Relaxed crystal structures

K3LiPt2O6 (C2/m), relaxed in PBE:
{"group": "C2/m", "cell": {"a": 5.582, "b": 9.679, "c": 6.11, "beta": 107.75}, "sites": [["Pt", "4g", 0, 0.1667, 0], ["Li", "2b", 0, 0.5, 0], ["K", "2c", 0, 0, 0.5], ["K", "4h", 0, 0.3391, 0.5], ["O", "4i", 0.2102, 0, 0.171], ["O", "8j", 0.2321, 0.3258, 0.1734]]}
